Relaxed structures from a DFT study of a free-standing (11-20) film of 10 cation layers cut from wurtzite (P63mc) GaN; at -2% biaxial strain, bare

They can include metastable forms, forms that only their symmetry keeps from distorting, and reference structures, such as a clean host or a free molecule. Many lattices were held, and may come from another functional. Learned potentials proposed many of the starting structures, and made any amorphous part.

A bulk crystal (GaN), relaxed in r2SCAN+rVV10 with the lattice of the film's plane held:
{"group": "Cmc2_1", "cell": {"a": 3.23, "b": 5.406, "c": 5.085}, "sites": [["Ga", "4a", 0, 0.3322, 0.0001], ["N", "4a", 0, 0.3297, 0.3799]]}

A film (20 Ga and 20 N atoms), relaxed in r2SCAN+rVV10:
40
Lattice="5.0846 0 0 0 5.4057 0 0 0 28.6" pbc="T T F"
N 1.946 1.76 6.996
N 4.489 3.667 6.996
Ga 0.136 1.975 7.217
Ga 2.678 3.453 7.217
Ga 2.553 0.906 8.604
N 4.482 0.933 8.647
Ga 0.011 4.523 8.604
N 1.94 4.495 8.647
Ga 0.018 1.814 10.278
N 1.95 1.785 10.258
Ga 2.56 3.615 10.278
N 4.492 3.644 10.258
Ga 2.555 0.918 11.874
N 4.487 0.933 11.882
Ga 0.013 4.511 11.874
N 1.945 4.496 11.882
Ga 0.015 1.81 13.496
N 1.945 1.792 13.492
Ga 2.557 3.62 13.496
N 4.488 3.637 13.492
Ga 2.556 0.917 15.104
N 4.487 0.934 15.108
Ga 0.014 4.513 15.104
N 1.945 4.495 15.108
Ga 0.012 1.809 16.726
N 1.943 1.793 16.718
Ga 2.554 3.621 16.726
N 4.486 3.636 16.718
Ga 2.558 0.913 18.322
N 4.49 0.942 18.342
Ga 0.016 4.517 18.322
N 1.948 4.488 18.342
Ga 0.009 1.82 19.996
N 1.938 1.793 19.953
Ga 2.551 3.609 19.996
N 4.48 3.636 19.953
Ga 2.676 0.75 21.383
Ga 0.134 4.678 21.383
N 4.487 0.965 21.604
N 1.944 4.464 21.604
